Relaxed point defects in CaB2C4 (Amm2)

Each is one defect in a periodic cell, named by the atoms that it adds and removes. Nearby atoms may have rearranged, and its site needn't be the most stable one. Unless it was free, the lattice is the bulk crystal's, which may come from another functional.

Ca in place of one C atom (B24C47Ca13, charge +3, atomic moments summing to 0.4 μB), loosely relaxed in r2SCAN+rVV10:
84
Lattice="-4.3672 0 9.1138 -4.3672 7.9189 -4.5569 -4.3672 -7.9189 -4.5569" pbc="T T T"
Ca -8.688 -1.033 -6.579
C -6.612 -2.683 -6.085
C -6.564 2.678 -6.09
C -6.556 -3.97 -5.327
B -6.615 1.439 -5.256
C -6.539 3.962 -5.337
B -6.508 -1.476 -5.204
C -6.557 -3.959 -3.878
C -6.536 3.956 -3.884
C -6.448 -1.235 -3.753
C -6.445 1.238 -3.781
Ca -8.722 0.293 -3.266
B -6.542 -5.291 -3.073
B -6.537 -2.644 -3.071
C -11.065 0.006 -3.063
B -6.586 2.638 -3.088
B -6.436 5.285 -3.083
C -6.371 0.002 -3.015
Ca -8.733 -3.988 -2.22
Ca -4.366 -3.969 -2.189
Ca -4.356 3.553 -2.237
C -10.879 0.009 -1.601
C -6.506 0.002 -1.579
C -2.235 0.003 -1.608
C -6.537 -5.223 -1.515
C -6.555 -2.693 -1.516
C -2.169 -2.702 -1.521
C -6.606 2.692 -1.521
C -2.127 2.703 -1.522
C -6.422 5.225 -1.518
B -6.541 -6.586 -0.79
C -6.553 -3.959 -0.781
B -10.928 -1.331 -0.819
B -6.549 -1.336 -0.786
B -2.142 -1.335 -0.806
B -6.572 1.334 -0.783
B -2.23 1.342 -0.804
B -10.819 1.352 -0.823
C -6.518 3.956 -0.783
B -6.569 6.597 -0.78
Ca -4.342 -0.065 0.111
Ca -8.729 -0.062 0.341
C -6.539 -3.951 0.677
C -6.537 3.963 0.674
C -6.649 -6.647 0.766
C -6.53 -1.262 0.77
C -2.029 -1.256 0.751
C -11.043 -1.241 0.771
C -10.923 1.271 0.766
C -6.538 1.268 0.77
C -2.163 1.272 0.752
C -6.63 6.664 0.768
C -11.03 0.028 1.399
B -6.545 -5.279 1.476
B -10.989 -2.634 1.463
B -6.541 -2.624 1.479
C -6.516 0.006 1.506
C -2.121 0.014 1.487
B -10.914 2.644 1.464
B -6.552 2.634 1.478
B -6.546 5.298 1.474
Ca -8.715 -3.9 2.336
Ca -8.723 3.987 2.328
Ca -4.338 -3.789 2.368
C -6.496 -5.207 3.038
C -6.548 -2.691 3.045
C -6.546 0.008 2.959
C -2.198 0.007 2.958
C -6.551 2.71 3.041
C -6.539 5.228 3.041
C -6.528 -3.949 3.779
B -6.542 -1.328 3.758
B -6.549 1.348 3.753
C -6.546 3.967 3.776
Ca -4.399 0.038 4.505
Ca -8.678 0.013 4.559
C -6.54 -3.955 5.239
C -6.543 3.968 5.237
C -6.543 -1.258 5.318
C -6.535 1.273 5.316
B -6.553 -2.622 6.034
B -6.481 2.632 6.027
C -6.554 0.004 6.05
Ca -4.364 0.244 8.689

Ca in place of one C atom (B24C47Ca13, charge +1, atomic moments summing to 0.5 μB), loosely relaxed in r2SCAN+rVV10:
84
Lattice="-4.3672 0 9.1138 -4.3672 7.9189 -4.5569 -4.3672 -7.9189 -4.5569" pbc="T T T"
Ca -8.684 -0.995 -6.586
C -6.617 -2.658 -6.082
C -6.565 2.66 -6.088
C -6.56 -3.949 -5.331
B -6.644 1.393 -5.265
C -6.535 3.944 -5.34
B -6.518 -1.419 -5.215
C -6.559 -3.95 -3.881
C -6.542 3.949 -3.887
C -6.44 1.236 -3.782
C -6.423 -1.233 -3.75
Ca -8.67 0.153 -3.269
B -6.547 -5.288 -3.081
B -6.524 -2.636 -3.069
C -11.045 0.011 -3.067
B -6.577 2.63 -3.089
B -6.452 5.285 -3.088
C -6.332 0.005 -3.016
Ca -8.733 -3.974 -2.209
Ca -4.361 -4.009 -2.179
Ca -4.352 3.613 -2.248
C -10.865 0.011 -1.607
C -6.487 0.004 -1.572
C -2.221 0.004 -1.608
C -6.548 -5.22 -1.52
C -6.549 -2.69 -1.514
C -2.172 -2.708 -1.525
C -6.583 2.691 -1.519
C -2.136 2.714 -1.524
C -6.437 5.225 -1.523
B -6.538 -6.587 -0.797
C -6.553 -3.958 -0.783
B -10.914 -1.33 -0.82
B -6.555 -1.327 -0.785
B -2.146 -1.338 -0.81
B -6.568 1.33 -0.782
B -2.22 1.348 -0.807
B -10.821 1.357 -0.821
C -6.51 3.955 -0.785
B -6.581 6.598 -0.788
Ca -4.349 -0.058 0.133
Ca -8.763 -0.034 0.379
C -6.538 -3.95 0.676
C -2.044 -1.258 0.747
C -2.157 1.276 0.747
C -6.532 3.963 0.673
C -6.622 -6.646 0.758
C -6.546 -1.258 0.772
C -11.043 -1.244 0.76
C -10.941 1.281 0.752
C -6.545 1.266 0.772
C -6.626 6.664 0.761
C -11.08 0.03 1.402
B -6.546 -5.279 1.472
B -11.002 -2.624 1.462
B -6.539 -2.62 1.48
C -6.523 0.007 1.504
C -2.133 0.013 1.484
B -10.925 2.638 1.459
B -6.548 2.633 1.478
B -6.551 5.298 1.47
Ca -8.726 -3.879 2.347
Ca -8.73 3.974 2.333
Ca -4.343 -3.843 2.382
C -2.23 0.005 2.948
C -6.514 -5.202 3.035
C -6.544 -2.687 3.043
C -6.527 0.01 2.962
C -6.549 2.709 3.039
C -6.546 5.226 3.036
C -6.539 -3.947 3.777
B -6.532 -1.323 3.757
B -6.538 1.347 3.753
C -6.552 3.967 3.776
Ca -4.389 0.042 4.536
Ca -8.675 0.017 4.572
C -6.544 -3.956 5.239
C -6.555 3.971 5.236
C -6.531 -1.257 5.319
C -6.523 1.276 5.316
B -6.553 -2.622 6.034
B -6.484 2.637 6.027
C -6.541 0.007 6.051
Ca -4.352 0.208 8.714

Ca in place of one C atom (B24C47Ca13, charge +5, atomic moments summing to 0.6 μB), loosely relaxed in r2SCAN+rVV10:
84
Lattice="-4.3672 0 9.1138 -4.3672 7.9189 -4.5569 -4.3672 -7.9189 -4.5569" pbc="T T T"
Ca -8.63 -0.903 -6.336
C -6.587 -2.756 -6.094
C -6.547 2.717 -6.108
C -6.538 -4.044 -5.338
C -6.52 4.001 -5.346
B -6.592 1.61 -5.167
B -6.452 -1.735 -5.064
C -6.544 -4 -3.888
C -6.499 3.976 -3.893
C -6.474 1.225 -3.766
C -6.468 -1.236 -3.74
B -6.531 -5.317 -3.08
B -6.539 -2.68 -3.09
C -10.991 -0.014 -3.088
B -6.583 2.668 -3.099
B -6.38 5.295 -3.088
C -6.474 -0.008 -3.01
Ca -8.766 0.982 -2.823
Ca -4.364 -3.958 -2.201
Ca -4.36 3.564 -2.211
C -10.854 -0.005 -1.606
C -6.581 -0.007 -1.586
C -2.248 -0.013 -1.62
C -6.525 -5.235 -1.524
C -6.552 -2.705 -1.532
C -2.164 -2.692 -1.537
C -6.659 2.69 -1.534
C -2.132 2.658 -1.539
C -6.388 5.223 -1.521
B -6.534 -6.597 -0.804
C -6.547 -3.976 -0.797
B -6.555 -1.355 -0.8
B -10.92 -1.349 -0.848
B -2.151 -1.337 -0.816
B -10.806 1.341 -0.847
B -6.617 1.335 -0.786
B -2.225 1.312 -0.814
C -6.527 3.96 -0.789
B -6.574 6.588 -0.791
Ca -4.335 -0.034 0.081
Ca -8.741 -0.182 0.396
C -6.547 -3.956 0.662
C -2.017 -1.261 0.743
C -2.153 1.251 0.742
C -6.543 3.955 0.665
C -6.635 -6.66 0.75
C -11.082 -1.264 0.765
C -6.505 -1.273 0.753
C -10.935 1.268 0.75
C -6.551 1.261 0.757
C -6.605 6.653 0.755
C -11.085 0.019 1.301
B -10.908 2.647 1.448
B -6.543 -5.283 1.452
B -10.989 -2.658 1.46
B -6.567 -2.631 1.462
C -6.509 -0.003 1.493
C -2.112 0 1.481
B -6.558 2.626 1.466
B -6.536 5.295 1.462
Ca -8.699 -4.009 2.329
Ca -4.366 3.929 2.322
Ca -8.707 3.999 2.302
Ca -4.317 -3.559 2.353
C -6.576 -0.002 2.94
C -2.209 -0.004 2.948
C -6.419 -5.213 3.019
C -6.58 -2.703 3.03
C -6.555 2.702 3.029
C -6.53 5.211 3.035
B -6.571 -1.339 3.741
B -6.571 1.34 3.737
C -6.5 -3.955 3.762
C -6.544 3.952 3.768
Ca -4.402 0.051 4.515
Ca -8.683 0.015 4.581
C -6.525 -3.958 5.221
C -6.543 3.951 5.23
C -6.563 -1.264 5.298
C -6.564 1.254 5.298
B -6.556 -2.623 6.014
C -6.576 -0.009 6.037
B -6.499 2.608 6.01
Ca -4.379 0.175 8.675

Ca in place of one C atom (B24C47Ca13, charge -3, atomic moments summing to 0.6 μB), relaxed in r2SCAN+rVV10:
84
Lattice="-4.3672 0 9.1138 -4.3672 7.9189 -4.5569 -4.3672 -7.9189 -4.5569" pbc="T T T"
Ca -8.199 -0.029 -6.641
C -6.519 -2.668 -6.084
C -6.501 2.659 -6.077
C -5.854 -0.006 -6.043
C -6.563 -3.942 -5.355
C -6.561 3.932 -5.352
B -6.257 -1.309 -5.317
B -6.254 1.294 -5.317
Ca -4.18 -0.005 -4.3
C -6.54 -3.962 -3.892
C -6.549 3.948 -3.889
C -6.402 -1.27 -3.77
C -6.408 1.253 -3.77
B -6.54 -5.301 -3.106
B -6.524 -2.629 -3.078
C -10.997 -0.009 -3.092
B -6.535 2.612 -3.077
B -6.548 5.287 -3.105
C -6.319 -0.009 -3.03
Ca -8.665 -0.003 -2.947
Ca -4.349 -3.99 -2.292
Ca -4.356 3.964 -2.294
Ca -8.698 -3.997 -2.219
Ca -8.708 3.976 -2.206
C -11.006 -0.011 -1.624
C -6.497 -0.009 -1.583
C -2.336 -0.006 -1.631
C -6.478 -5.232 -1.539
C -6.548 -2.702 -1.52
C -2.233 -2.715 -1.538
C -6.556 2.685 -1.518
C -2.233 2.703 -1.54
C -6.482 5.216 -1.54
B -6.422 -6.601 -0.82
C -6.516 -3.961 -0.797
B -11.096 -1.383 -0.832
B -6.659 -1.331 -0.793
B -2.334 -1.348 -0.828
B -6.664 1.312 -0.793
B -2.336 1.336 -0.83
B -11.08 1.354 -0.835
C -6.519 3.944 -0.797
B -6.422 6.584 -0.82
Ca -4.483 -0.008 0.146
C -11.535 -1.417 0.634
C -11.488 1.413 0.637
C -6.513 -6.664 0.733
C -6.524 -3.962 0.663
C -2.262 -1.269 0.726
C -2.26 1.257 0.725
C -6.52 3.945 0.662
C -6.509 6.648 0.733
C -6.699 -1.266 0.76
C -6.701 1.248 0.76
Ca -9.3 -0.012 0.877
B -6.503 -5.296 1.446
B -11.019 -2.614 1.441
B -6.486 5.279 1.446
B -6.577 -2.63 1.465
C -6.661 -0.009 1.495
C -2.205 -0.007 1.461
B -10.994 2.604 1.456
B -6.576 2.612 1.465
Ca -8.728 -3.958 2.373
Ca -8.711 3.975 2.399
C -6.483 -0.009 2.948
C -2.105 -0.008 2.922
C -6.518 -5.212 3.005
C -6.515 -2.699 3.024
C -6.506 2.681 3.023
C -6.488 5.195 3.004
B -6.435 -1.342 3.743
B -6.431 1.324 3.742
C -6.506 -3.968 3.756
C -6.484 3.949 3.753
Ca -4.256 -0.01 4.474
C -6.467 -3.967 5.22
C -6.46 3.954 5.217
C -6.368 -1.274 5.307
C -6.364 1.259 5.306
B -6.48 -2.639 6.02
C -6.425 -0.007 6.045
B -6.476 2.625 6.018
Ca -4.482 0.003 8.643

B in place of one Ca atom (B25C48Ca11, charge +1), loosely relaxed in r2SCAN+rVV10:
84
Lattice="-4.3672 0 9.1138 -4.3672 7.9189 -4.5569 -4.3672 -7.9189 -4.5569" pbc="T T T"
C -6.595 -0.004 -6.131
C -6.569 -2.702 -6.04
C -6.566 2.694 -6.04
C -6.546 -3.967 -5.302
B -6.571 -1.336 -5.327
B -6.568 1.329 -5.326
C -6.546 3.958 -5.302
Ca -8.752 -0.002 -4.47
Ca -4.35 0 -4.422
C -6.566 -3.965 -3.843
C -6.553 -1.267 -3.763
C -6.554 1.261 -3.763
C -6.568 3.96 -3.843
B -6.547 -5.301 -3.05
C -11.188 -0.003 -3.082
B -6.551 -2.634 -3.045
C -6.559 -0.003 -3.027
B -6.552 2.629 -3.045
B -6.55 5.295 -3.049
Ca -4.355 -3.997 -2.224
Ca -8.745 -3.912 -2.178
Ca -8.748 3.906 -2.181
Ca -4.358 3.988 -2.226
C -11.604 -0.003 -1.582
C -6.555 -0.003 -1.565
C -6.545 -5.226 -1.485
C -6.541 -2.704 -1.481
C -2.071 -2.691 -1.477
C -6.543 2.699 -1.481
C -2.071 2.684 -1.48
C -6.549 5.22 -1.484
B -6.521 -6.588 -0.778
B -6.545 -1.336 -0.766
B -6.546 1.33 -0.766
B -6.518 6.583 -0.777
C -6.547 -3.966 -0.745
B -11.244 -1.363 -0.712
B -1.863 -1.366 -0.715
B -11.245 1.358 -0.711
B -1.863 1.361 -0.715
C -6.549 3.961 -0.744
Ca -4.27 -0.004 0.05
Ca -8.811 -0.004 0.134
C -6.555 -3.969 0.719
C -6.554 3.963 0.72
C -6.668 -6.666 0.789
C -11.063 -1.26 0.801
C -6.535 -1.266 0.792
C -2.046 -1.261 0.798
C -11.062 1.255 0.801
C -6.535 1.26 0.792
C -2.045 1.255 0.799
C -6.665 6.661 0.79
B -6.649 -5.296 1.518
B -10.942 -2.624 1.509
B -6.536 -2.633 1.513
C -11.089 -0.003 1.531
C -6.55 -0.003 1.522
C -2.002 -0.003 1.523
B -10.939 2.62 1.509
B -6.535 2.627 1.513
B -6.645 5.291 1.518
Ca -8.738 -3.854 2.379
Ca -8.737 3.845 2.382
C -6.606 -0.003 2.984
C -2.091 -0.003 2.979
C -6.673 -5.236 3.083
C -6.543 -2.703 3.075
C -6.541 2.697 3.075
C -6.671 5.229 3.083
C -6.565 -3.967 3.816
B -6.571 -1.337 3.783
B -6.57 1.331 3.783
C -6.564 3.961 3.817
Ca -4.359 -0.005 4.235
C -6.539 -3.96 5.275
C -6.436 -1.261 5.347
C -6.435 1.253 5.348
C -6.542 3.956 5.275
C -6.281 -0.004 6.03
B -6.458 -2.631 6.076
B -6.459 2.625 6.073
C -5.88 -0.003 7.534
B -4.375 -0.002 7.615

B in place of one Ca atom (B25C48Ca11, charge -1), loosely relaxed in r2SCAN+rVV10:
84
Lattice="-4.3672 0 9.1138 -4.3672 7.9189 -4.5569 -4.3672 -7.9189 -4.5569" pbc="T T T"
C -6.573 -2.69 -6.076
C -6.494 -0.002 -6.123
C -6.568 2.686 -6.074
C -6.596 -3.963 -5.333
B -6.546 -1.336 -5.338
B -6.543 1.332 -5.337
C -6.592 3.958 -5.331
Ca -8.747 -0.002 -4.572
Ca -4.372 -0.001 -4.451
C -6.59 -3.963 -3.871
C -6.592 3.957 -3.869
C -6.57 -1.269 -3.781
C -6.57 1.263 -3.78
B -6.598 -5.309 -3.075
B -6.578 -2.636 -3.067
B -6.579 2.63 -3.066
B -6.602 5.304 -3.075
C -10.883 -0.003 -3.046
C -6.562 -0.003 -3.045
Ca -4.414 -4.023 -2.231
Ca -4.417 4.013 -2.228
C -10.764 -0.004 -1.583
C -6.529 -0.004 -1.588
C -2.241 -0.003 -1.592
C -6.591 -5.229 -1.504
C -6.573 -2.703 -1.504
C -2.239 -2.697 -1.504
C -6.576 2.697 -1.503
C -2.241 2.69 -1.503
C -6.594 5.222 -1.504
B -6.585 -6.595 -0.788
C -6.584 -3.968 -0.767
B -10.852 -1.344 -0.806
B -6.542 -1.338 -0.787
B -2.179 -1.323 -0.78
B -10.869 1.336 -0.799
B -6.542 1.331 -0.788
B -2.178 1.316 -0.779
C -6.587 3.963 -0.767
B -6.586 6.59 -0.789
B -11.957 -0.009 -0.112
Ca -8.681 -0.003 0.052
Ca -4.364 -0.002 0.068
C -6.584 -3.966 0.695
C -6.583 3.959 0.695
C -6.557 -6.662 0.778
C -6.55 -1.268 0.776
C -2.219 -1.261 0.772
C -10.937 -1.225 0.767
C -10.916 1.222 0.774
C -6.549 1.261 0.775
C -2.218 1.255 0.773
C -6.555 6.657 0.777
B -6.558 -5.297 1.493
B -10.961 -2.625 1.481
B -6.585 -2.633 1.492
C -6.543 -0.003 1.515
C -2.184 -0.004 1.498
B -10.949 2.62 1.484
B -6.583 2.626 1.492
B -6.553 5.291 1.491
C -10.795 -0.002 1.558
Ca -4.386 -3.932 2.331
Ca -4.382 3.929 2.331
Ca -8.768 -4.051 2.383
Ca -8.763 4.044 2.385
C -6.555 -0.004 2.974
C -2.215 -0.003 2.965
C -6.534 5.217 3.049
C -6.542 -5.224 3.051
C -6.584 -2.707 3.055
C -6.581 2.698 3.054
C -6.575 -3.965 3.789
B -6.565 -1.336 3.774
B -6.565 1.329 3.773
C -6.573 3.957 3.785
Ca -4.391 -0.002 4.705
C -6.595 3.967 5.247
C -6.592 -3.973 5.251
C -6.576 -1.27 5.331
C -6.576 1.267 5.33
B -6.602 -2.634 6.048
B -6.606 2.63 6.049
C -6.595 -0.001 6.079

B in place of one C atom (B25C47Ca12, charge -1), loosely relaxed in r2SCAN+rVV10:
84
Lattice="-4.3672 0 9.1138 -4.3672 7.9189 -4.5569 -4.3672 -7.9189 -4.5569" pbc="T T T"
Ca -8.734 -0.011 -9.065
C -6.556 -2.716 -6.049
C -6.556 -0.017 -6.048
C -6.556 2.686 -6.043
C -6.559 -3.969 -5.307
B -6.557 -1.356 -5.297
B -6.557 1.322 -5.297
C -6.561 3.948 -5.315
Ca -8.727 -0.01 -4.503
Ca -4.383 -0.012 -4.499
C -6.562 3.953 -3.851
C -6.561 -3.976 -3.843
C -6.55 -1.284 -3.744
C -6.551 1.263 -3.743
B -6.564 -5.307 -3.052
B -6.561 5.284 -3.057
B -6.558 -2.645 -3.038
C -10.918 -0.016 -3.036
C -6.557 -0.011 -3.02
B -6.56 2.625 -3.042
Ca -8.744 -3.971 -2.195
Ca -4.366 -3.995 -2.207
Ca -8.746 3.946 -2.195
Ca -4.369 3.969 -2.209
C -10.94 -0.012 -1.581
C -6.574 -0.007 -1.563
C -2.21 -0.008 -1.577
C -6.559 -5.235 -1.491
C -6.556 -2.713 -1.485
C -2.195 -2.703 -1.492
C -6.558 2.691 -1.489
C -2.196 2.685 -1.491
C -6.561 5.212 -1.496
B -6.554 -6.6 -0.774
C -6.556 -3.972 -0.753
B -10.941 -1.372 -0.792
B -6.573 -1.341 -0.775
B -2.209 -1.339 -0.78
B -10.947 1.347 -0.791
B -6.572 1.324 -0.77
B -2.207 1.321 -0.775
C -6.558 3.95 -0.756
B -6.558 6.578 -0.781
Ca -8.786 -0.013 0.068
Ca -4.389 -0.007 0.081
C -6.559 -3.963 0.703
C -10.949 -1.329 0.749
C -6.557 3.945 0.699
C -6.549 -6.668 0.784
C -6.575 -1.269 0.781
C -2.206 -1.271 0.78
C -2.205 1.248 0.784
C -10.95 1.31 0.75
C -6.575 1.25 0.785
C -6.549 6.641 0.776
B -6.56 -5.294 1.489
B -10.935 -2.659 1.482
B -6.561 -2.629 1.5
B -10.943 -0.01 1.548
C -6.573 -0.01 1.52
C -2.2 -0.012 1.519
B -10.933 2.639 1.488
B -6.562 2.613 1.499
B -6.56 5.273 1.493
Ca -8.748 -3.954 2.358
Ca -8.749 3.934 2.356
C -6.563 -5.218 3.043
C -6.557 -0.009 2.979
C -2.198 -0.009 2.979
C -6.564 5.19 3.045
C -6.557 -2.699 3.058
C -6.556 2.675 3.057
C -6.563 -3.961 3.793
B -6.556 -1.337 3.775
B -6.554 1.316 3.78
C -6.562 3.934 3.798
Ca -4.369 -0.014 4.65
C -6.556 -3.948 5.254
C -6.558 -1.272 5.337
C -6.56 1.243 5.341
C -6.558 3.921 5.259
B -6.557 -2.629 6.058
C -6.566 -0.015 6.076
B -6.559 2.601 6.06

C in place of one Ca atom (B24C49Ca11, charge +2), loosely relaxed in r2SCAN+rVV10:
84
Lattice="-4.3672 0 9.1138 -4.3672 7.9189 -4.5569 -4.3672 -7.9189 -4.5569" pbc="T T T"
C -6.606 -0.003 -6.129
C -6.573 -2.702 -6.043
C -6.571 2.695 -6.043
C -6.542 -3.963 -5.301
B -6.577 -1.338 -5.325
B -6.575 1.332 -5.325
C -6.541 3.956 -5.301
Ca -8.747 -0.003 -4.466
Ca -4.363 0 -4.413
C -6.569 -3.964 -3.844
C -6.557 -1.267 -3.762
C -6.558 1.261 -3.763
C -6.57 3.958 -3.843
B -6.559 -5.297 -3.054
C -11.185 -0.002 -3.13
B -6.558 5.291 -3.052
B -6.554 -2.633 -3.044
C -6.563 -0.003 -3.024
B -6.552 2.628 -3.045
Ca -4.357 -3.991 -2.224
Ca -8.748 -3.893 -2.174
Ca -8.75 3.887 -2.177
Ca -4.357 3.984 -2.225
C -11.749 -0.003 -1.584
C -6.555 -0.003 -1.562
C -6.549 -5.224 -1.486
C -6.541 -2.705 -1.479
C -2.044 -2.692 -1.482
C -6.541 2.699 -1.48
C -2.043 2.685 -1.481
C -6.551 5.219 -1.484
B -6.509 -6.584 -0.787
B -6.543 -1.336 -0.764
B -6.543 1.331 -0.765
B -6.509 6.58 -0.786
C -6.548 -3.964 -0.744
B -11.274 -1.394 -0.686
B -1.828 -1.402 -0.689
B -11.275 1.39 -0.685
B -1.831 1.395 -0.689
C -6.549 3.958 -0.744
Ca -4.286 -0.006 0.07
Ca -8.79 -0.006 0.167
C -6.556 -3.971 0.722
C -6.555 3.965 0.722
C -6.671 -6.663 0.789
C -11.048 -1.254 0.802
C -6.529 -1.266 0.796
C -2.051 -1.256 0.8
C -11.05 1.247 0.803
C -2.052 1.249 0.801
C -6.529 1.259 0.796
C -6.668 6.658 0.791
B -6.666 -5.292 1.517
B -10.937 -2.626 1.506
B -6.529 -2.633 1.513
C -11.085 -0.004 1.539
C -6.544 -0.003 1.526
C -2 -0.003 1.525
B -10.936 2.619 1.507
B -6.529 2.626 1.512
B -6.662 5.286 1.517
Ca -8.736 -3.83 2.377
Ca -8.737 3.823 2.38
C -6.617 -0.003 2.99
C -2.075 -0.003 2.981
C -6.699 -5.234 3.083
C -6.539 -2.707 3.076
C -6.539 2.702 3.076
C -6.698 5.23 3.082
C -6.571 -3.966 3.82
B -6.581 -1.34 3.777
B -6.582 1.335 3.777
C -6.57 3.961 3.819
Ca -4.364 -0.005 4.224
C -6.537 -3.961 5.278
C -6.438 -1.261 5.349
C -6.437 1.256 5.348
C -6.538 3.955 5.277
C -6.28 -0.002 5.986
B -6.442 -2.635 6.073
B -6.441 2.629 6.072
C -5.727 -0.002 7.522
C -4.372 -0.004 7.535

C in place of one Ca atom (B24C49Ca11, charge -2, atomic moments summing to 1 μB), loosely relaxed in r2SCAN+rVV10:
84
Lattice="-4.3672 0 9.1138 -4.3672 7.9189 -4.5569 -4.3672 -7.9189 -4.5569" pbc="T T T"
C -6.487 -0.013 -6.16
C -6.585 -2.703 -6.078
C -6.5 2.679 -6.073
B -6.538 -1.34 -5.359
B -6.509 1.314 -5.357
C -6.686 -3.952 -5.343
C -6.57 3.94 -5.339
Ca -8.719 -0.011 -4.6
Ca -4.349 -0.024 -4.497
C -5.273 -6.12 -3.911
C -6.713 -3.945 -3.889
C -6.597 3.935 -3.874
C -6.554 -1.274 -3.797
C -6.542 1.243 -3.793
B -6.572 -5.282 -3.082
B -6.589 -2.639 -3.076
C -6.538 -0.017 -3.056
B -6.562 2.607 -3.076
B -6.625 5.263 -3.074
C -10.844 -0.028 -3.043
Ca -4.364 -4.185 -2.409
Ca -4.405 4.066 -2.304
Ca -8.73 -4.015 -2.187
Ca -8.755 3.932 -2.224
C -10.821 -0.023 -1.597
C -6.515 -0.021 -1.594
C -2.103 -0.017 -1.588
C -6.551 -5.245 -1.508
C -6.519 -2.723 -1.516
C -2.191 -2.712 -1.512
C -6.549 2.676 -1.514
C -2.321 2.695 -1.517
C -6.595 5.193 -1.511
B -6.563 -6.615 -0.796
C -6.536 -3.988 -0.776
B -6.49 -1.36 -0.798
B -10.894 -1.34 -0.788
B -2.125 -1.341 -0.787
B -10.851 1.297 -0.785
B -6.53 1.311 -0.796
B -2.079 1.332 -0.806
C -6.56 3.931 -0.77
B -6.572 6.55 -0.783
Ca -4.325 0.065 -0.026
Ca -8.681 -0.072 0.057
C -6.574 -3.986 0.688
C -6.547 3.93 0.691
C -6.516 -6.682 0.761
C -10.857 -1.275 0.762
C -6.489 -1.286 0.763
C -2.23 -1.298 0.774
C -10.771 1.236 0.765
C -6.51 1.236 0.763
C -2.233 1.187 0.785
C -6.506 6.626 0.769
B -6.544 -5.317 1.484
B -6.575 -2.654 1.484
B -10.882 -2.631 1.474
C -2.229 -0.097 1.532
C -10.845 -0.015 1.488
C -6.492 -0.028 1.505
B -10.793 2.591 1.475
B -6.545 2.6 1.487
B -6.518 5.265 1.488
Ca -8.714 3.999 2.375
Ca -8.776 -4.155 2.527
C -6.506 -5.253 3.046
C -6.567 -2.724 3.043
C -6.513 -0.025 2.967
C -2.233 -0.043 2.971
C -6.548 2.672 3.045
C -6.519 5.203 3.049
C -6.52 -3.988 3.784
B -6.54 -1.357 3.764
B -6.528 1.308 3.768
C -6.541 3.94 3.784
Ca -4.352 -0.037 4.707
C -6.482 -3.986 5.242
C -6.564 3.944 5.243
C -6.555 -1.286 5.327
C -6.548 1.246 5.328
B -6.542 -2.651 6.042
B -6.618 2.615 6.04
C -6.544 -0.021 6.08

C in place of one Ca atom (B24C49Ca11, charge +1, atomic moments summing to 0.6 μB), loosely relaxed in r2SCAN+rVV10:
84
Lattice="-4.3672 0 9.1138 -4.3672 7.9189 -4.5569 -4.3672 -7.9189 -4.5569" pbc="T T T"
C -6.601 -0.003 -6.131
C -6.563 -2.704 -6.042
C -6.563 2.698 -6.042
C -6.539 -3.969 -5.3
B -6.573 -1.337 -5.327
B -6.572 1.331 -5.327
C -6.539 3.962 -5.3
Ca -8.755 -0.003 -4.475
Ca -4.359 -0.001 -4.422
C -6.566 -3.965 -3.842
C -6.557 -1.266 -3.764
C -6.558 1.26 -3.765
C -6.566 3.959 -3.843
B -6.549 -5.301 -3.053
C -11.181 -0.003 -3.092
B -6.549 5.296 -3.053
B -6.554 -2.633 -3.045
C -6.561 -0.003 -3.026
B -6.553 2.628 -3.046
Ca -4.353 -3.996 -2.227
Ca -8.747 -3.904 -2.173
Ca -8.747 3.899 -2.174
Ca -4.354 3.989 -2.228
C -11.71 -0.003 -1.615
C -6.555 -0.003 -1.563
C -6.548 -5.225 -1.488
C -6.539 -2.707 -1.482
C -2.059 -2.687 -1.482
C -6.539 2.702 -1.483
C -2.057 2.68 -1.481
C -6.549 5.219 -1.488
B -6.523 -6.588 -0.783
B -6.542 -1.337 -0.768
B -6.542 1.332 -0.769
B -6.522 6.582 -0.783
C -6.545 -3.967 -0.743
B -11.266 -1.367 -0.699
B -1.837 -1.372 -0.705
B -11.266 1.361 -0.699
B -1.836 1.366 -0.704
C -6.546 3.962 -0.743
Ca -4.276 -0.005 0.074
Ca -8.799 -0.005 0.16
C -6.552 -3.974 0.723
C -6.552 3.968 0.723
C -6.656 -6.67 0.784
C -11.057 -1.257 0.801
C -6.53 -1.265 0.79
C -2.04 -1.257 0.797
C -11.056 1.25 0.801
C -6.53 1.259 0.79
C -2.04 1.251 0.798
C -6.653 6.664 0.785
B -6.648 -5.302 1.518
B -10.936 -2.624 1.508
B -6.532 -2.634 1.509
C -11.09 -0.003 1.535
C -6.543 -0.003 1.522
C -1.998 -0.003 1.523
B -10.936 2.618 1.508
B -6.533 2.628 1.509
B -6.646 5.297 1.519
Ca -8.736 -3.86 2.372
Ca -8.738 3.851 2.374
C -6.606 -0.003 2.983
C -2.1 -0.003 2.977
C -6.681 -5.238 3.084
C -6.544 -2.709 3.07
C -6.544 2.703 3.07
C -6.682 5.233 3.084
C -6.569 -3.969 3.821
B -6.58 -1.341 3.776
B -6.579 1.335 3.776
C -6.57 3.963 3.821
Ca -4.37 -0.005 4.3
C -6.54 -3.958 5.279
C -6.462 -1.254 5.34
C -6.461 1.249 5.34
C -6.54 3.953 5.279
C -6.3 -0.003 6.018
B -6.458 -2.625 6.072
B -6.458 2.619 6.072
C -5.772 -0.003 7.491
C -4.377 -0.003 7.64
